Relaxed structures: Pm-3m KMgH3(100) on Fd-3m MgIn2S4(100)

4 cells of KMgH3(100) on 1 of MgIn2S4(100), with [010] along [011]; the film is strained by −4.2% and −4.2% in the plane and +2.1% along its normal. The learned potential PET-MAD placed the film on the substrate, for up to three pairs of terminations. DFT then relaxed up to 6 Å on each side of the interface, with the rest of the substrate held and the rest of the film rigid, and the same atoms of each slab alone.

The interface (60 H, 14 In, 20 K, 27 Mg and 28 S atoms), relaxed in r2SCAN+rVV10:
149
Lattice="7.6116 0 0 0 7.6116 0 0 0 53.76" pbc="T T F"
S 5.643 0.516 6.815
S 2.024 3.241 7.263
In 3.841 1.773 7.587
Mg 6.57 0.063 8.953
In 1.961 3.844 9.704
S 3.935 5.583 9.705
S 7.596 5.63 9.96
S 3.897 1.944 10.122
S 7.507 2.088 10.067
In 5.653 3.881 10.319
Mg 3.842 7.392 11.361
S 1.859 3.844 12.449
In 0.106 5.737 12.644
S 1.84 0.024 12.731
In 0.074 1.936 12.651
S 5.882 7.595 12.726
S 5.902 3.853 12.795
Mg 3.806 3.806 14.002
In 1.903 0 15.347
In 5.709 0 15.347
S 0 1.8 15.274
S 0 5.811 15.274
S 3.806 1.8 15.42
S 3.806 5.811 15.42
Mg 0 3.806 16.693
S 2.006 0 17.966
S 5.606 0 17.966
In 3.806 1.903 18.038
In 3.806 5.709 18.038
S 2.006 3.806 18.111
S 5.606 3.806 18.111
Mg 0 0 19.384
S 3.795 5.51 20.59
S 3.812 2.001 20.687
In 1.821 3.782 20.72
In 5.729 3.776 20.751
S 7.57 5.645 20.843
S 7.59 1.975 20.863
Mg 4.02 7.481 21.887
S 2.056 0.181 23.328
S 1.764 3.922 23.261
S 5.686 3.868 23.385
S 5.788 0.097 23.513
In 7.6 5.9 23.452
In 7.561 2.042 23.588
Mg 3.625 2.462 23.878
H 0.027 2.008 25.38
In 2.608 7.245 25.745
S 0.531 5.943 25.971
S 3.316 1.958 26.21
H 3.9 6.179 26.41
K 5.809 4.021 26.549
K 5.955 0.333 26.635
H 5.924 2.182 28.519
H 5.904 5.962 28.499
H 0.169 0.293 28.64
Mg 0.263 5.957 28.645
Mg 3.886 2.155 28.706
H 0.152 4.045 28.674
H 4.043 4.078 28.667
H 4.071 0.246 28.767
H 2.116 6.019 28.785
Mg 3.966 5.97 28.772
Mg 0.259 2.177 28.869
H 2.072 2.16 29.056
K 5.899 0.257 30.732
K 5.897 4.072 30.722
H 0.175 5.973 30.709
K 2.105 0.246 30.767
H 0.127 2.164 30.795
H 4.051 2.176 30.755
K 2.104 4.085 30.766
H 4.03 5.957 30.754
H 0.195 0.262 32.792
H 4.001 0.262 32.792
Mg 0.195 2.165 32.792
H 2.098 2.165 32.792
Mg 4.001 2.165 32.792
H 5.904 2.165 32.792
H 0.195 4.068 32.792
H 4.001 4.068 32.792
Mg 0.195 5.971 32.792
H 2.098 5.971 32.792
Mg 4.001 5.971 32.792
H 5.904 5.971 32.792
K 2.098 0.262 34.821
K 5.904 0.262 34.821
H 0.195 2.165 34.821
H 4.001 2.165 34.821
K 2.098 4.068 34.821
K 5.904 4.068 34.821
H 0.195 5.971 34.821
H 4.001 5.971 34.821
H 0.195 0.262 36.85
H 4.001 0.262 36.85
Mg 0.195 2.165 36.85
H 2.098 2.165 36.85
Mg 4.001 2.165 36.85
H 5.904 2.165 36.85
H 0.195 4.068 36.85
H 4.001 4.068 36.85
Mg 0.195 5.971 36.85
H 2.098 5.971 36.85
Mg 4.001 5.971 36.85
H 5.904 5.971 36.85
K 2.098 0.262 38.879
K 5.904 0.262 38.879
H 0.195 2.165 38.879
H 4.001 2.165 38.879
K 2.098 4.068 38.879
K 5.904 4.068 38.879
H 0.195 5.971 38.879
H 4.001 5.971 38.879
H 0.195 0.262 40.907
H 4.001 0.262 40.907
Mg 0.195 2.165 40.907
H 2.098 2.165 40.907
Mg 4.001 2.165 40.907
H 5.904 2.165 40.907
H 0.195 4.068 40.907
H 4.001 4.068 40.907
Mg 0.195 5.971 40.907
H 2.098 5.971 40.907
Mg 4.001 5.971 40.907
H 5.904 5.971 40.907
K 5.904 0.263 42.939
H 0.193 2.166 42.868
H 3.998 2.167 42.937
K 2.098 4.069 42.939
H 0.192 5.972 42.937
H 3.998 5.972 42.868
K 2.094 0.264 42.962
K 5.9 4.069 42.962
Mg 0.193 2.169 44.752
Mg 3.999 5.975 44.752
H 4.047 0.228 44.967
H 0.145 0.304 44.965
H 5.941 2.119 44.966
H 2.057 2.21 44.97
H 0.241 4.034 44.967
H 3.95 4.11 44.965
H 2.135 5.925 44.966
H 5.862 6.016 44.97
Mg 4.001 2.169 45.146
Mg 0.195 5.975 45.146
K 5.902 0.269 47.027
H 3.989 2.167 47.044
K 2.097 4.075 47.027
H 0.183 5.973 47.044

The strained slab of Pm-3m KMgH3(100) alone (60 H, 20 K and 20 Mg atoms), relaxed in r2SCAN+rVV10:
100
Lattice="7.6116 0 0 0 7.6116 0 0 0 33.6" pbc="T T F"
K 2.114 0.263 6.611
H 0.208 2.162 6.573
K 5.92 4.067 6.612
H 4.011 5.965 6.571
Mg 0.21 2.165 8.495
Mg 4.016 5.971 8.493
H 3.972 0.301 8.647
H 2.152 2.122 8.648
H 5.88 2.209 8.648
H 4.06 4.029 8.648
H 0.166 4.107 8.649
H 5.958 5.927 8.647
H 2.074 6.015 8.645
H 0.254 0.224 8.65
Mg 4.016 2.165 8.899
Mg 0.211 5.971 8.899
K 2.113 0.264 10.713
K 5.92 0.263 10.685
H 0.21 2.166 10.691
K 2.114 4.069 10.686
K 5.919 4.069 10.713
H 4.016 5.972 10.691
H 4.016 2.166 10.778
H 0.211 5.972 10.778
H 0.211 0.264 12.751
H 4.017 0.264 12.751
Mg 0.211 2.167 12.751
H 2.114 2.167 12.751
Mg 4.017 2.167 12.751
H 5.92 2.167 12.751
H 0.211 4.07 12.751
H 4.017 4.07 12.751
Mg 0.211 5.973 12.751
H 2.114 5.973 12.751
Mg 4.017 5.973 12.751
H 5.92 5.973 12.751
K 2.114 0.264 14.779
K 5.92 0.264 14.779
H 0.211 2.167 14.779
H 4.017 2.167 14.779
K 2.114 4.07 14.779
K 5.92 4.07 14.779
H 0.211 5.973 14.779
H 4.017 5.973 14.779
H 0.211 0.264 16.808
H 4.017 0.264 16.808
Mg 0.211 2.167 16.808
H 2.114 2.167 16.808
Mg 4.017 2.167 16.808
H 5.92 2.167 16.808
H 0.211 4.07 16.808
H 4.017 4.07 16.808
Mg 0.211 5.973 16.808
H 2.114 5.973 16.808
Mg 4.017 5.973 16.808
H 5.92 5.973 16.808
K 2.114 0.264 18.837
K 5.92 0.264 18.837
H 0.211 2.167 18.837
H 4.017 2.167 18.837
K 2.114 4.07 18.837
K 5.92 4.07 18.837
H 0.211 5.973 18.837
H 4.017 5.973 18.837
H 0.211 0.264 20.866
H 4.017 0.264 20.866
Mg 0.211 2.167 20.866
H 2.114 2.167 20.866
Mg 4.017 2.167 20.866
H 5.92 2.167 20.866
H 0.211 4.07 20.866
H 4.017 4.07 20.866
Mg 0.211 5.973 20.866
H 2.114 5.973 20.866
Mg 4.017 5.973 20.866
H 5.92 5.973 20.866
H 0.209 2.168 22.826
H 4.015 5.974 22.826
K 2.111 0.265 22.92
K 5.92 0.265 22.898
H 4.014 2.168 22.895
K 2.114 4.07 22.898
K 5.916 4.071 22.92
H 0.208 5.974 22.895
Mg 0.209 2.171 24.711
Mg 4.015 5.977 24.711
H 4.064 0.23 24.926
H 0.161 0.306 24.923
H 5.957 2.121 24.925
H 2.073 2.212 24.928
H 0.258 4.036 24.926
H 3.967 4.112 24.923
H 2.151 5.926 24.925
H 5.879 6.018 24.928
Mg 4.017 2.171 25.104
Mg 0.211 5.977 25.104
K 5.919 0.271 26.986
H 4.005 2.169 27.003
K 2.113 4.077 26.986
H 0.199 5.975 27.003
